Relaxed surfaces of TiVC2 (R-3m)

Miller indices refer to the conventional cell with roughly a = 3.0 Å, c = 14.7 Å. A slab's termination, or an adsorbate's site, needn't be the most stable one. Unless it was free, the lattice is the bulk crystal's, which may come from another functional.

A (10-14) slab (14 C, 7 Ti and 7 V atoms), relaxed in r2SCAN:
28
Lattice="2.9886 0 0 0 5.9891 0 0 0 27.4447" pbc="T T F"
C 0 3.067 7.326
C 0 5.962 7.347
Ti 1.494 1.51 7.428
V 1.494 4.516 7.531
C 1.494 4.534 9.447
V 0 0.038 9.522
C 1.494 1.474 9.49
Ti 0 2.984 9.523
C 0 0.04 11.58
V 1.494 1.501 11.59
C 0 2.962 11.637
Ti 1.494 4.498 11.602
Ti 0 0 13.722
C 1.494 1.536 13.696
V 0 2.995 13.722
C 1.494 4.454 13.749
Ti 1.494 1.491 15.843
C 0 3.027 15.808
V 1.494 4.489 15.855
C 0 5.949 15.865
Ti 0 3.006 17.922
V 0 5.951 17.923
C 1.494 1.455 17.997
C 1.494 4.515 17.955
V 1.494 1.473 19.914
Ti 1.494 4.479 20.017
C 0 0.028 20.098
C 0 2.922 20.118
